Computed properties of SrPdCu4 (P-6m2)

SrPdCu4 was modelled from SrPdAg4 (P-6m2; itself a constructed crystal) by replacing Ag by Cu.

How was it computed?
Our DFT code relaxed the cell in r2SCAN, with our DFT code's soft PAW datasets, plane waves to 500 eV, Gaussian smearing of 0.1 eV. A copy was also relaxed with the hybrid HSE06 (our DFT code).

Computing times, on virtual CPUs of a shared AMD EPYC server
Method | k-points | One run
r2SCAN (our DFT code) | 8×8×9 | 59 s on 1 CPU
SCAN+rVV10 (VASP) | 8×8×9 | not given
r2SCAN+SOC (our DFT code) | 8×8×9 | 1.8 min on 1 CPU
HSE06 (our DFT code) | 7×7×7 | 43 s on 6 CPUs
HISS+SOC (our DFT code) | 7×7×7 | 2.4 min on 16 CPUs
One run is the wall time to compute the 6-atom cell from scratch, at fixed geometry with those k-points, plus any analysis of its bands, orbitals and charges, which differs between methods.

The plasma energy is the unscreened one, from the bands' slopes on the Fermi surface, which was sampled on a fine grid of its own, and not on the k-mesh. It is not the plasmon's energy, which is shifted by transitions between bands. Among metals that have been measured, Drude fits to optical data mostly come within 10% of such values for simple and noble metals. They are up to about 40% lower for transition metals and their compounds, and lower still for strongly correlated ones. The mean over directions is a root mean square. The resistivity is only the part that phonons cause in a perfect, ordered crystal, by the Boltzmann equation with harmonic phonons and no thermal expansion. In tests, half of 74 compounds measured 1.1 to 2 times r2SCAN's value, or 1.2 to 2.1 times PBEsol's, in part from their defects. A quarter measured more, carbides often several times as much, and a few about a third less than was computed. The mean over directions is the inverse of the mean conductivity, and is near a polycrystal's value. HSE06 tends to make a metal's bands too wide and its moments too large, so a GGA is often nearer to measurement.

Where are the atoms?
data_SrPdCu4
_symmetry_space_group_name_H-M 'P-6m2'
_symmetry_Int_Tables_number 187
_cell_length_a 5.226
_cell_length_b 5.226
_cell_length_c 4.108
_cell_angle_alpha 90
_cell_angle_beta 90
_cell_angle_gamma 120
loop_
_atom_site_label
_atom_site_fract_x
_atom_site_fract_y
_atom_site_fract_z
Sr1 0 0 0
Pd1 0.3333 0.6667 0
Cu1 0.6667 0.3333 0
Cu2 0.5048 0.0096 0.5

What is known of its stability?
At 0 K, r2SCAN finds no imaginary vibration in a supercell of 72 atoms.

What does the calculation predict?
Formation energy (eV/atom): r2SCAN gives −0.197, HSE06 gives −0.236
Volume per atom (Å³): r2SCAN gives 16.19, HSE06 gives 16.84
Resistivity from phonons at 300 K (mean over directions), in μΩ cm: r2SCAN gives 8.5
Drude plasma energy (mean over directions), in eV: r2SCAN gives 4.85

It has no band gap in r2SCAN. It has none in HSE06 or HISS+SOC either.